Relaxed structures from a DFT study of SiMe3(NMe2) adsorbed on hydroxylated β-Ga2O3(010), with 5.8 terminal OH and 5.8 bridging OH per nm²

They can include metastable forms and reference structures, such as a clean host or a free molecule. Learned potentials proposed many of the starting structures, and made any amorphous part.

A slab (C5Ga48H47NO88Si), relaxed in r2SCAN+rVV10 with the first 64 atoms held:
190
Lattice="11.595 0 0 -2.9132 11.8541 0 0 0 33" pbc="T T F"
H 0.086 2.013 5
H 5.877 2.017 5.003
H 3.481 5.823 5.08
H 9.279 5.826 5.08
H 0.776 6.104 5.14
H 6.575 6.106 5.142
H 3.143 9.469 5.338
H 8.938 9.467 5.337
O 2.661 6.245 5.365
O 8.458 6.245 5.366
O -0.102 5.953 5.536
O 5.697 5.956 5.538
O 2.764 10.25 5.752
O 8.56 10.249 5.751
O -0.211 1.915 5.909
O 5.583 1.913 5.912
H -0.789 7.461 6.334
H 5.008 7.463 6.335
H 4.661 0.448 6.402
H 10.461 0.448 6.402
H -1.98 11.414 6.382
H 3.818 11.414 6.382
H 4.384 3.201 6.571
H 10.173 3.206 6.567
Ga 0.117 4.928 7.009
Ga 5.914 4.929 7.009
Ga 2.827 6.977 6.999
Ga 8.624 6.977 7
O 1.466 0.061 7.066
O 7.263 0.061 7.067
O -1.32 7.886 7.054
O 4.476 7.888 7.054
O 1.3 11.826 7.138
O 7.098 11.827 7.137
O 1.547 3.789 7.156
O 7.344 3.789 7.156
O 4.306 3.982 7.152
O 10.102 3.982 7.155
O 1.374 8.075 7.207
O 7.172 8.075 7.207
Ga 1.709 9.922 7.244
Ga 7.506 9.922 7.244
Ga 1.116 1.959 7.26
Ga 6.912 1.959 7.261
Ga 2.921 4.041 8.534
Ga 8.717 4.042 8.535
Ga 4.236 1.048 8.644
Ga 10.034 1.049 8.644
O 2.686 2.036 8.598
O 8.483 2.036 8.598
O 0.06 5.902 8.586
O 5.857 5.903 8.587
O 2.857 5.961 8.554
O 8.654 5.961 8.554
Ga -0.029 7.827 8.558
Ga 5.768 7.827 8.558
O 0.17 9.835 8.603
O 5.967 9.835 8.604
Ga -1.381 10.825 8.586
Ga 4.416 10.825 8.587
O 2.834 9.941 8.747
O 8.632 9.941 8.747
O 0.025 1.931 8.768
O 5.823 1.93 8.769
O 4.15 3.976 10.043
O 9.947 3.979 10.048
O -1.294 7.879 10.04
O 4.504 7.884 10.038
O 1.54 3.846 10.132
O 7.338 3.847 10.134
Ga -0.035 4.838 10.069
Ga 5.761 4.838 10.069
Ga 2.898 7.006 10.069
Ga 8.693 7.002 10.073
O 1.329 8.015 10.14
O 7.128 8.017 10.14
O 4.275 0.047 10.188
O 10.073 0.049 10.189
Ga 1.328 1.867 10.22
Ga 7.127 1.868 10.223
Ga 1.549 9.992 10.214
Ga 7.347 9.994 10.213
O -1.402 11.813 10.158
O 4.395 11.813 10.159
Ga 2.984 4.041 11.556
Ga 8.781 4.041 11.563
O 0.049 5.902 11.57
O 5.848 5.907 11.565
O 2.814 5.959 11.584
O 8.612 5.96 11.593
Ga -0.129 7.818 11.566
Ga 5.67 7.822 11.564
O 0.089 9.799 11.65
Ga 4.353 1.062 11.734
Ga 10.148 1.064 11.735
O 0.172 1.92 11.745
O 5.971 1.918 11.746
O 2.776 2.055 11.657
O 8.572 2.061 11.661
O 5.887 9.804 11.651
O 2.706 9.941 11.749
O 8.503 9.941 11.748
Ga -1.479 10.813 11.714
Ga 4.317 10.816 11.717
O 4.299 4.004 12.978
O 10.089 4.008 13.004
O -1.415 7.843 13.023
O 4.379 7.849 13.015
Ga 0.086 4.886 13.086
Ga 5.88 4.903 13.087
Ga 2.799 6.955 13.126
Ga 8.594 6.96 13.136
O 1.643 3.907 13.165
O 7.433 3.914 13.172
O 1.244 7.942 13.164
O 7.038 7.945 13.161
Ga 1.443 9.956 13.235
Ga 7.235 9.957 13.233
O 4.263 0.028 13.255
O 10.06 0.032 13.258
Ga 1.415 1.896 13.256
Ga 7.197 1.9 13.27
O -1.438 11.825 13.267
O 4.358 11.829 13.271
Ga 3.239 3.991 14.509
Ga 9.002 3.997 14.514
Ga -0.295 7.842 14.531
Ga 5.489 7.843 14.531
O 0.024 1.968 14.643
O 2.784 2.161 14.632
O 8.579 2.166 14.634
O 0.106 5.943 14.611
O 5.898 5.955 14.615
O 0.041 9.69 14.586
O 5.834 9.689 14.59
O 5.818 1.973 14.662
O 2.86 5.886 14.66
O 8.651 5.893 14.678
O 8.532 9.883 14.74
Ga 4.216 1.022 14.82
Ga 10.007 1.028 14.822
O 2.737 9.893 14.754
Ga -1.41 10.789 14.804
Ga 4.393 10.8 14.813
H -0.015 2.734 15.243
H 5.685 2.79 15.194
H 5.426 5.426 15.317
H -0.353 5.459 15.337
H 3.398 6.396 15.339
H 9.188 6.397 15.357
H 2.202 10.318 15.467
H 8.002 10.299 15.461
O 4.574 4.05 15.817
O 10.31 4.048 15.883
O -1.342 7.517 16.032
O 4.408 7.534 16.017
O 10.234 0.005 16.292
H 3.945 8.32 16.326
O 1.499 11.848 16.293
H -1.732 8.303 16.425
O 4.554 11.54 16.445
O -1.25 11.492 16.452
H 0.852 0.079 16.733
H 6.652 0.128 16.712
H 0.611 11.674 16.658
H 6.443 11.7 16.685
H 4.251 4.044 16.766
H 9.986 4.065 16.786
H 1.698 5.666 16.805
H 1.778 2.395 16.962
H 0.317 2.69 17.911
C 1.5 5.66 17.88
C 1.405 2.592 17.972
H 0.415 5.722 18.006
H 1.92 6.577 18.298
H 5.566 2.771 18.391
N 3.896 4.045 18.445
H 5.684 5.148 18.411
H 4.017 1.938 18.452
H 4.226 6.127 18.48
H 1.613 1.701 18.57
Si 2.153 4.128 18.717
C 4.564 2.801 18.831
C 4.683 5.21 18.851
H 4.673 2.704 19.921
H 4.799 5.278 19.942
C 1.78 4.203 20.549
H 0.702 4.229 20.725
H 2.208 5.097 21.01
H 2.177 3.332 21.076

A slab (C5Ga48H47NO88Si), relaxed in r2SCAN+rVV10 with the first 64 atoms held:
190
Lattice="11.595 0 0 -2.9132 11.8541 0 0 0 33" pbc="T T F"
H 0.086 2.013 5
H 5.877 2.017 5.003
H 3.481 5.823 5.08
H 9.279 5.826 5.08
H 0.776 6.104 5.14
H 6.575 6.106 5.142
H 3.143 9.469 5.338
H 8.938 9.467 5.337
O 2.661 6.245 5.365
O 8.458 6.245 5.366
O -0.102 5.953 5.536
O 5.697 5.956 5.538
O 2.764 10.25 5.752
O 8.56 10.249 5.751
O -0.211 1.915 5.909
O 5.583 1.913 5.912
H -0.789 7.461 6.334
H 5.008 7.463 6.335
H 4.661 0.448 6.402
H 10.461 0.448 6.402
H -1.98 11.414 6.382
H 3.818 11.414 6.382
H 4.384 3.201 6.571
H 10.173 3.206 6.567
Ga 0.117 4.928 7.009
Ga 5.914 4.929 7.009
Ga 2.827 6.977 6.999
Ga 8.624 6.977 7
O 1.466 0.061 7.066
O 7.263 0.061 7.067
O -1.32 7.886 7.054
O 4.476 7.888 7.054
O 1.3 11.826 7.138
O 7.098 11.827 7.137
O 1.547 3.789 7.156
O 7.344 3.789 7.156
O 4.306 3.982 7.152
O 10.102 3.982 7.155
O 1.374 8.075 7.207
O 7.172 8.075 7.207
Ga 1.709 9.922 7.244
Ga 7.506 9.922 7.244
Ga 1.116 1.959 7.26
Ga 6.912 1.959 7.261
Ga 2.921 4.041 8.534
Ga 8.717 4.042 8.535
Ga 4.236 1.048 8.644
Ga 10.034 1.049 8.644
O 2.686 2.036 8.598
O 8.483 2.036 8.598
O 0.06 5.902 8.586
O 5.857 5.903 8.587
O 2.857 5.961 8.554
O 8.654 5.961 8.554
Ga -0.029 7.827 8.558
Ga 5.768 7.827 8.558
O 0.17 9.835 8.603
O 5.967 9.835 8.604
Ga -1.381 10.825 8.586
Ga 4.416 10.825 8.587
O 2.834 9.941 8.747
O 8.632 9.941 8.747
O 0.025 1.931 8.768
O 5.823 1.93 8.769
O 4.151 3.978 10.043
O 9.947 3.98 10.049
O -1.293 7.879 10.041
O 4.504 7.883 10.038
O 1.54 3.847 10.132
O 7.338 3.847 10.135
Ga -0.035 4.839 10.07
Ga 5.761 4.838 10.069
Ga 2.897 7.005 10.07
Ga 8.694 7.002 10.074
O 1.329 8.015 10.14
O 7.128 8.015 10.14
O 4.276 0.047 10.188
O 10.073 0.048 10.189
Ga 1.329 1.867 10.218
Ga 7.127 1.868 10.223
Ga 1.55 9.992 10.213
Ga 7.347 9.993 10.213
O -1.403 11.812 10.157
O 4.396 11.813 10.159
Ga 2.983 4.042 11.557
Ga 8.782 4.041 11.563
O 0.049 5.902 11.573
O 5.849 5.904 11.568
O 2.814 5.961 11.586
O 8.614 5.959 11.593
Ga -0.128 7.818 11.566
Ga 5.67 7.82 11.563
O 0.09 9.798 11.649
Ga 4.353 1.064 11.732
Ga 10.15 1.063 11.734
O 0.172 1.921 11.742
O 5.971 1.918 11.747
O 2.775 2.057 11.651
O 8.574 2.06 11.662
O 5.888 9.801 11.651
O 2.708 9.938 11.748
O 8.503 9.938 11.747
Ga -1.479 10.81 11.712
Ga 4.319 10.815 11.717
O 4.297 4.003 12.981
O 10.09 4.011 13.006
O -1.413 7.843 13.025
O 4.384 7.847 13.016
Ga 0.086 4.891 13.092
Ga 5.878 4.896 13.089
Ga 2.799 6.958 13.129
Ga 8.597 6.956 13.139
O 4.269 0.025 13.25
O 1.641 3.909 13.166
O 7.434 3.911 13.173
O 1.243 7.944 13.165
O 7.041 7.94 13.165
Ga 1.443 9.955 13.233
Ga 7.238 9.956 13.232
O 10.062 0.031 13.256
Ga 1.414 1.894 13.251
Ga 7.201 1.899 13.268
O -1.439 11.823 13.262
O 4.359 11.828 13.271
Ga 3.23 3.987 14.508
Ga 9.003 3.995 14.517
Ga -0.296 7.847 14.535
Ga 5.499 7.841 14.528
O 0.025 1.971 14.641
O 2.791 2.151 14.605
O 8.58 2.165 14.637
O 0.109 5.947 14.619
O 5.892 5.941 14.621
O 0.041 9.695 14.59
O 5.84 9.69 14.587
O 5.819 1.973 14.662
O 2.856 5.888 14.66
O 8.652 5.889 14.68
O 2.739 9.889 14.747
O 8.536 9.884 14.741
Ga 4.217 1.019 14.813
Ga 10.011 1.027 14.819
Ga -1.409 10.797 14.806
Ga 4.394 10.795 14.812
H -0.031 2.751 15.223
H 5.709 2.77 15.223
H 5.421 5.434 15.334
H -0.355 5.468 15.346
H 3.401 6.389 15.336
H 9.184 6.396 15.362
H 2.204 10.305 15.464
H 8.001 10.297 15.459
O 4.518 4.044 15.863
O 10.317 4.047 15.88
O -1.352 7.516 16.028
O 4.429 7.53 16.015
O 10.239 0.004 16.291
O 1.5 11.847 16.289
H -1.746 8.299 16.425
H 4.006 8.313 16.38
O -1.268 11.542 16.44
O 4.563 11.525 16.447
H 0.797 0.05 16.728
H 6.669 0.121 16.722
H 4.065 4.016 16.747
H 0.619 11.68 16.668
H 6.449 11.697 16.684
H 10.005 3.993 16.787
H 1.962 2.345 16.949
H 1.206 3.95 16.997
H 1.893 6.399 16.978
C 1.727 3.197 17.595
C 1.643 6.382 18.041
H 4.011 1.935 18.117
H 0.598 6.074 18.129
H 4.896 6.265 18.134
N 2.956 3.758 18.158
H 1.029 2.843 18.37
H 1.704 7.41 18.41
C 3.728 2.713 18.833
Si 2.804 5.293 19.017
C 4.5 6.052 19.13
H 4.643 3.132 19.256
H 3.162 2.234 19.643
H 5.21 5.416 19.663
H 4.448 7.001 19.67
H 1.147 4.493 20.698
C 2.109 5.01 20.733
H 1.95 5.961 21.247
H 2.785 4.414 21.35

A slab (C5Ga48H47NO88Si), relaxed in r2SCAN+rVV10 with the first 64 atoms held:
190
Lattice="11.595 0 0 -2.9132 11.8541 0 0 0 33" pbc="T T F"
H 0.086 2.013 5
H 5.877 2.017 5.003
H 3.481 5.823 5.08
H 9.279 5.826 5.08
H 0.776 6.104 5.14
H 6.575 6.106 5.142
H 3.143 9.469 5.338
H 8.938 9.467 5.337
O 2.661 6.245 5.365
O 8.458 6.245 5.366
O -0.102 5.953 5.536
O 5.697 5.956 5.538
O 2.764 10.25 5.752
O 8.56 10.249 5.751
O -0.211 1.915 5.909
O 5.583 1.913 5.912
H -0.789 7.461 6.334
H 5.008 7.463 6.335
H 4.661 0.448 6.402
H 10.461 0.448 6.402
H -1.98 11.414 6.382
H 3.818 11.414 6.382
H 4.384 3.201 6.571
H 10.173 3.206 6.567
Ga 0.117 4.928 7.009
Ga 5.914 4.929 7.009
Ga 2.827 6.977 6.999
Ga 8.624 6.977 7
O 1.466 0.061 7.066
O 7.263 0.061 7.067
O -1.32 7.886 7.054
O 4.476 7.888 7.054
O 1.3 11.826 7.138
O 7.098 11.827 7.137
O 1.547 3.789 7.156
O 7.344 3.789 7.156
O 4.306 3.982 7.152
O 10.102 3.982 7.155
O 1.374 8.075 7.207
O 7.172 8.075 7.207
Ga 1.709 9.922 7.244
Ga 7.506 9.922 7.244
Ga 1.116 1.959 7.26
Ga 6.912 1.959 7.261
Ga 2.921 4.041 8.534
Ga 8.717 4.042 8.535
Ga 4.236 1.048 8.644
Ga 10.034 1.049 8.644
O 2.686 2.036 8.598
O 8.483 2.036 8.598
O 0.06 5.902 8.586
O 5.857 5.903 8.587
O 2.857 5.961 8.554
O 8.654 5.961 8.554
Ga -0.029 7.827 8.558
Ga 5.768 7.827 8.558
O 0.17 9.835 8.603
O 5.967 9.835 8.604
Ga -1.381 10.825 8.586
Ga 4.416 10.825 8.587
O 2.834 9.941 8.747
O 8.632 9.941 8.747
O 0.025 1.931 8.768
O 5.823 1.93 8.769
O 4.151 3.978 10.043
O 9.948 3.98 10.048
O -1.293 7.879 10.041
O 4.504 7.883 10.038
O 1.541 3.848 10.132
O 7.338 3.847 10.134
Ga -0.035 4.839 10.07
Ga 5.761 4.838 10.069
Ga 2.897 7.005 10.069
Ga 8.694 7.002 10.073
O 1.33 8.015 10.14
O 7.128 8.015 10.14
O 4.276 0.047 10.188
O 10.073 0.049 10.189
Ga 1.329 1.868 10.219
Ga 7.127 1.868 10.223
Ga 1.55 9.992 10.214
Ga 7.347 9.993 10.213
O -1.403 11.812 10.157
O 4.396 11.813 10.159
Ga 2.983 4.043 11.557
Ga 8.782 4.041 11.563
O 0.049 5.903 11.572
O 5.849 5.905 11.567
O 2.814 5.962 11.585
O 8.614 5.96 11.593
Ga -0.128 7.819 11.566
Ga 5.67 7.821 11.562
O 0.09 9.799 11.65
Ga 4.353 1.064 11.733
Ga 10.15 1.064 11.733
O 0.172 1.922 11.742
O 5.971 1.918 11.747
O 2.775 2.057 11.651
O 8.574 2.061 11.661
O 5.888 9.802 11.651
O 2.708 9.939 11.748
O 8.504 9.939 11.747
Ga -1.479 10.811 11.713
Ga 4.319 10.815 11.717
O 4.297 4.003 12.981
O 10.089 4.011 13.006
O -1.413 7.844 13.024
O 4.384 7.848 13.015
Ga 0.086 4.891 13.091
Ga 5.878 4.897 13.088
Ga 2.8 6.96 13.127
Ga 8.598 6.957 13.137
O 1.641 3.91 13.166
O 7.434 3.911 13.171
O 1.243 7.946 13.165
O 7.042 7.941 13.165
Ga 1.443 9.956 13.234
Ga 7.239 9.957 13.232
O 4.27 0.027 13.252
O 10.063 0.032 13.256
Ga 1.414 1.896 13.252
Ga 7.201 1.899 13.268
O -1.438 11.825 13.263
O 4.359 11.829 13.271
Ga 3.231 3.989 14.509
Ga 9 3.996 14.515
Ga -0.297 7.848 14.535
Ga 5.502 7.841 14.526
O 0.024 1.972 14.641
O 2.791 2.154 14.607
O 8.58 2.165 14.637
O 0.107 5.948 14.619
O 5.893 5.941 14.62
O 0.041 9.696 14.591
O 5.84 9.691 14.586
O 5.819 1.976 14.662
O 2.857 5.89 14.659
O 8.65 5.89 14.678
O 2.739 9.89 14.75
O 8.537 9.888 14.742
Ga 4.217 1.022 14.816
Ga 10.011 1.028 14.818
Ga -1.408 10.801 14.808
Ga 4.395 10.796 14.812
H -0.035 2.754 15.22
H 5.717 2.768 15.229
H 5.418 5.433 15.33
H -0.362 5.469 15.342
H 3.407 6.39 15.331
H 9.182 6.396 15.361
H 2.205 10.308 15.467
H 8.002 10.302 15.46
O 10.314 4.049 15.879
O 4.519 4.053 15.865
O -1.356 7.519 16.026
O 4.433 7.531 16.014
O 10.239 0.006 16.291
O 1.504 11.851 16.292
H -1.752 8.301 16.421
H 4.004 8.313 16.373
O -1.264 11.549 16.439
O 4.564 11.528 16.446
H 0.803 0.06 16.727
H 6.668 0.122 16.72
H 4.065 4.076 16.748
H 0.623 11.686 16.673
H 6.449 11.698 16.683
H 10.003 3.991 16.786
H 1.918 2.508 16.917
H 1.226 4.145 16.909
H 1.943 6.566 16.937
C 1.69 3.38 17.538
C 1.673 6.559 17.995
N 2.915 3.899 18.146
H 0.618 6.28 18.063
H 3.902 2.036 18.154
H 4.925 6.347 18.173
H 0.943 3.065 18.285
H 1.756 7.586 18.363
C 3.623 2.831 18.855
Si 2.782 5.441 18.997
C 4.496 6.151 19.158
H 4.537 3.218 19.307
H 3.01 2.379 19.648
H 5.17 5.494 19.713
H 4.458 7.102 19.695
H 1.056 4.691 20.629
C 2.031 5.179 20.693
H 1.885 6.135 21.202
H 2.671 4.564 21.33

A slab (C5Ga48H47NO88Si), relaxed in r2SCAN+rVV10 with the first 64 atoms held:
190
Lattice="11.595 0 0 -2.9132 11.8541 0 0 0 33" pbc="T T F"
H 0.086 2.013 5
H 5.877 2.017 5.003
H 3.481 5.823 5.08
H 9.279 5.826 5.08
H 0.776 6.104 5.14
H 6.575 6.106 5.142
H 3.143 9.469 5.338
H 8.938 9.467 5.337
O 2.661 6.245 5.365
O 8.458 6.245 5.366
O -0.102 5.953 5.536
O 5.697 5.956 5.538
O 2.764 10.25 5.752
O 8.56 10.249 5.751
O -0.211 1.915 5.909
O 5.583 1.913 5.912
H -0.789 7.461 6.334
H 5.008 7.463 6.335
H 4.661 0.448 6.402
H 10.461 0.448 6.402
H -1.98 11.414 6.382
H 3.818 11.414 6.382
H 4.384 3.201 6.571
H 10.173 3.206 6.567
Ga 0.117 4.928 7.009
Ga 5.914 4.929 7.009
Ga 2.827 6.977 6.999
Ga 8.624 6.977 7
O 1.466 0.061 7.066
O 7.263 0.061 7.067
O -1.32 7.886 7.054
O 4.476 7.888 7.054
O 1.3 11.826 7.138
O 7.098 11.827 7.137
O 1.547 3.789 7.156
O 7.344 3.789 7.156
O 4.306 3.982 7.152
O 10.102 3.982 7.155
O 1.374 8.075 7.207
O 7.172 8.075 7.207
Ga 1.709 9.922 7.244
Ga 7.506 9.922 7.244
Ga 1.116 1.959 7.26
Ga 6.912 1.959 7.261
Ga 2.921 4.041 8.534
Ga 8.717 4.042 8.535
Ga 4.236 1.048 8.644
Ga 10.034 1.049 8.644
O 2.686 2.036 8.598
O 8.483 2.036 8.598
O 0.06 5.902 8.586
O 5.857 5.903 8.587
O 2.857 5.961 8.554
O 8.654 5.961 8.554
Ga -0.029 7.827 8.558
Ga 5.768 7.827 8.558
O 0.17 9.835 8.603
O 5.967 9.835 8.604
Ga -1.381 10.825 8.586
Ga 4.416 10.825 8.587
O 2.834 9.941 8.747
O 8.632 9.941 8.747
O 0.025 1.931 8.768
O 5.823 1.93 8.769
O 4.151 3.979 10.048
O 9.948 3.977 10.041
O -1.293 7.884 10.039
O 4.504 7.878 10.041
O 1.541 3.846 10.135
O 7.338 3.847 10.132
Ga -0.036 4.836 10.066
Ga 5.762 4.839 10.069
Ga 2.896 7.001 10.075
Ga 8.695 7.005 10.071
O 1.331 8.016 10.139
O 7.127 8.015 10.14
O 4.276 0.049 10.189
O 10.073 0.047 10.188
Ga 1.33 1.868 10.222
Ga 7.127 1.867 10.22
Ga 1.551 9.993 10.213
Ga 7.348 9.992 10.214
O -1.401 11.813 10.158
O 4.396 11.812 10.159
Ga 2.986 4.039 11.563
Ga 8.781 4.043 11.553
O 0.053 5.908 11.56
O 5.848 5.902 11.571
O 2.816 5.957 11.594
O 8.612 5.962 11.589
Ga -0.126 7.822 11.564
Ga 5.67 7.819 11.565
Ga 4.354 1.063 11.735
Ga 10.151 1.062 11.733
O 0.174 1.917 11.745
O 5.971 1.921 11.745
O 2.777 2.059 11.662
O 8.573 2.056 11.656
O 0.091 9.802 11.65
O 5.888 9.798 11.652
O 2.708 9.942 11.748
O 8.505 9.94 11.75
Ga -1.478 10.815 11.715
Ga 4.321 10.814 11.716
O 4.294 4.008 13.005
O 10.1 4.005 12.968
O -1.415 7.847 13.021
O 4.384 7.841 13.023
Ga 0.087 4.901 13.08
Ga 5.885 4.889 13.088
Ga 2.799 6.955 13.139
Ga 8.599 6.954 13.136
O 1.637 3.908 13.173
O 7.443 3.91 13.164
O 1.247 7.945 13.159
O 7.045 7.943 13.169
Ga 1.443 9.956 13.232
Ga 7.243 9.956 13.237
O 4.266 0.03 13.257
O 10.059 0.026 13.252
Ga 1.401 1.897 13.268
Ga 7.214 1.899 13.258
O -1.437 11.828 13.268
O 4.361 11.828 13.268
Ga 3.208 3.993 14.516
Ga 9.039 3.991 14.499
Ga -0.298 7.842 14.532
Ga 5.502 7.845 14.531
O 5.824 1.975 14.642
O 2.785 2.163 14.639
O 8.587 2.165 14.632
O 5.908 5.946 14.615
O 0.112 5.957 14.602
O 0.042 9.689 14.589
O 5.838 9.693 14.589
O 0.028 1.958 14.666
O 2.859 5.888 14.681
O 8.659 5.882 14.674
O 2.74 9.883 14.741
Ga 4.217 1.027 14.82
Ga 10.013 1.018 14.818
O 8.537 9.9 14.756
Ga -1.401 10.799 14.81
Ga 4.39 10.796 14.808
H -0.141 2.803 15.152
H 5.763 2.754 15.224
H -0.354 5.423 15.304
H 5.446 5.462 15.34
H 3.395 6.393 15.361
H 9.195 6.383 15.356
H 2.208 10.302 15.46
H 8.004 10.323 15.472
O 10.413 4.043 15.772
O 4.526 4.043 15.878
O -1.351 7.524 16.034
O 4.452 7.517 16.029
O 4.456 0.008 16.292
O 7.281 11.838 16.29
H -1.773 8.311 16.392
H 4.052 8.301 16.417
O -1.198 11.529 16.442
O 4.53 11.525 16.449
H 6.391 11.668 16.648
H 6.601 0.057 16.726
H 0.964 0.223 16.699
H 10.132 3.923 16.73
H 0.661 11.692 16.673
H 4.214 4.008 16.786
H 0.749 2.505 17.395
H 8.018 2.639 17.519
H 8.026 5.05 17.626
H 0.414 5.593 17.793
H 9.441 5.912 18.228
H 9.304 1.721 18.289
N 9.578 3.813 18.318
C 0.494 2.31 18.441
C 8.713 2.634 18.367
C 8.801 5.048 18.402
H -0.047 1.362 18.478
C 0.417 5.336 18.856
H 1.431 2.172 18.989
Si -0.476 3.728 19.17
H 1.459 5.249 19.176
H 8.12 2.594 19.291
H 8.294 5.163 19.371
H -0.019 6.176 19.399
C -0.742 3.457 21.001
H 10.351 2.506 21.195
H 10.242 4.252 21.436
H 0.209 3.441 21.54

A slab (C5Ga48H47NO88Si), relaxed in r2SCAN+rVV10 with the first 64 atoms held:
190
Lattice="11.595 0 0 -2.9132 11.8541 0 0 0 33" pbc="T T F"
H 0.086 2.013 5
H 5.877 2.017 5.003
H 3.481 5.823 5.08
H 9.279 5.826 5.08
H 0.776 6.104 5.14
H 6.575 6.106 5.142
H 3.143 9.469 5.338
H 8.938 9.467 5.337
O 2.661 6.245 5.365
O 8.458 6.245 5.366
O -0.102 5.953 5.536
O 5.697 5.956 5.538
O 2.764 10.25 5.752
O 8.56 10.249 5.751
O -0.211 1.915 5.909
O 5.583 1.913 5.912
H -0.789 7.461 6.334
H 5.008 7.463 6.335
H 4.661 0.448 6.402
H 10.461 0.448 6.402
H -1.98 11.414 6.382
H 3.818 11.414 6.382
H 4.384 3.201 6.571
H 10.173 3.206 6.567
Ga 0.117 4.928 7.009
Ga 5.914 4.929 7.009
Ga 2.827 6.977 6.999
Ga 8.624 6.977 7
O 1.466 0.061 7.066
O 7.263 0.061 7.067
O -1.32 7.886 7.054
O 4.476 7.888 7.054
O 1.3 11.826 7.138
O 7.098 11.827 7.137
O 1.547 3.789 7.156
O 7.344 3.789 7.156
O 4.306 3.982 7.152
O 10.102 3.982 7.155
O 1.374 8.075 7.207
O 7.172 8.075 7.207
Ga 1.709 9.922 7.244
Ga 7.506 9.922 7.244
Ga 1.116 1.959 7.26
Ga 6.912 1.959 7.261
Ga 2.921 4.041 8.534
Ga 8.717 4.042 8.535
Ga 4.236 1.048 8.644
Ga 10.034 1.049 8.644
O 2.686 2.036 8.598
O 8.483 2.036 8.598
O 0.06 5.902 8.586
O 5.857 5.903 8.587
O 2.857 5.961 8.554
O 8.654 5.961 8.554
Ga -0.029 7.827 8.558
Ga 5.768 7.827 8.558
O 0.17 9.835 8.603
O 5.967 9.835 8.604
Ga -1.381 10.825 8.586
Ga 4.416 10.825 8.587
O 2.834 9.941 8.747
O 8.632 9.941 8.747
O 0.025 1.931 8.768
O 5.823 1.93 8.769
O 4.151 3.977 10.047
O 9.948 3.978 10.046
O -1.293 7.883 10.037
O 4.504 7.882 10.039
O 1.541 3.845 10.133
O 7.338 3.847 10.133
Ga -0.035 4.837 10.068
Ga 5.762 4.839 10.07
Ga 2.898 7.004 10.071
Ga 8.695 7.005 10.07
O 1.331 8.016 10.14
O 7.127 8.016 10.14
O 4.276 0.048 10.188
O 10.071 0.048 10.189
Ga 1.329 1.867 10.22
Ga 7.127 1.868 10.221
Ga 1.55 9.994 10.214
Ga 7.347 9.994 10.213
O -1.402 11.813 10.158
O 4.395 11.813 10.159
Ga 2.985 4.04 11.561
Ga 8.781 4.042 11.56
O 0.048 5.905 11.567
O 5.847 5.904 11.571
O 2.813 5.957 11.585
O 8.611 5.96 11.586
Ga -0.127 7.822 11.562
Ga 5.669 7.821 11.565
O 0.091 9.802 11.649
Ga 4.354 1.062 11.734
Ga 10.149 1.062 11.735
O 0.172 1.916 11.743
O 5.97 1.92 11.745
O 2.777 2.058 11.659
O 8.572 2.059 11.659
O 5.886 9.801 11.652
O 8.502 9.943 11.749
Ga -1.479 10.813 11.715
Ga 4.318 10.815 11.716
O 2.706 9.943 11.751
O 4.295 4.011 13.002
O 10.091 4.003 12.994
O 4.38 7.841 13.015
O -1.417 7.853 13.011
Ga 0.082 4.892 13.083
Ga 5.881 4.902 13.094
Ga 2.795 6.951 13.129
Ga 8.595 6.963 13.125
O 1.635 3.905 13.162
O 7.433 3.913 13.17
O 1.245 7.946 13.163
O 7.037 7.944 13.164
Ga 1.442 9.957 13.237
Ga 7.236 9.956 13.235
O 4.264 0.032 13.258
O 10.058 0.03 13.258
Ga 1.408 1.896 13.258
Ga 7.207 1.899 13.259
O -1.436 11.827 13.268
O 4.361 11.829 13.267
Ga 3.209 3.995 14.514
Ga 9.013 3.997 14.514
Ga -0.306 7.846 14.524
Ga 5.487 7.847 14.535
O 0.022 1.966 14.644
O 5.818 1.97 14.645
O 2.78 2.168 14.637
O 8.579 2.168 14.633
O 0.101 5.952 14.606
O 5.9 5.955 14.63
O 0.037 9.692 14.587
O 5.833 9.69 14.596
O 2.838 5.876 14.662
O 8.658 5.889 14.654
O 8.533 9.888 14.745
Ga 4.207 1.029 14.821
Ga 10.006 1.028 14.822
O 2.735 9.901 14.76
Ga -1.409 10.799 14.812
Ga 4.392 10.806 14.813
H -0.036 2.743 15.232
H 5.77 2.744 15.234
H -0.36 5.454 15.326
H 5.421 5.451 15.334
H 3.368 6.409 15.337
H 9.179 6.402 15.343
H 2.199 10.342 15.466
H 7.997 10.304 15.461
O 10.343 4.041 15.858
O 4.536 4.054 15.866
O -1.377 7.52 16.008
O 4.333 7.536 15.968
H 3.846 8.321 16.24
H -1.834 8.296 16.349
O 1.519 11.848 16.284
O 7.315 11.851 16.289
O -1.244 11.532 16.445
O 4.556 11.563 16.436
H 0.851 0.105 16.726
H 6.645 0.125 16.717
H 0.644 11.69 16.683
H 6.439 11.715 16.691
H 4.245 4.097 16.782
H 10.002 4.09 16.756
H 7.453 5.221 16.844
H 8.287 9.413 17.682
C 7.887 5.258 17.847
H 8.897 5.67 17.761
H 5.822 9.656 17.767
H 4.615 6.028 17.898
H 7.955 4.241 18.245
H 9.026 7.947 18.357
N 6.92 7.97 18.384
H 4.864 8.377 18.506
C 8.199 8.652 18.47
C 5.818 8.899 18.56
C 5.051 5.757 18.863
H 5.017 4.671 18.989
Si 6.825 6.336 18.955
H 8.335 9.175 19.429
H 5.867 9.432 19.523
H 4.43 6.193 19.649
C 7.457 6.159 20.712
H 8.505 6.461 20.792
H 7.387 5.125 21.059
H 6.882 6.78 21.403
